Relaxed crystal structures

BaSnV2O8 (C2/m), relaxed in r2SCAN:
{"group": "C2/m", "cell": {"a": 8.673, "b": 5.67, "c": 7.754, "beta": 93.86}, "sites": [["Ba", "2a", 0, 0, 0], ["Sn", "2c", 0, 0, 0.5], ["V", "4i", 0.3738, 0, 0.7108], ["O", "4i", 0.2326, 0, 0.5497], ["O", "4i", 0.3087, 0, 0.9064], ["O", "8j", 0.0156, 0.2444, 0.3065]]}
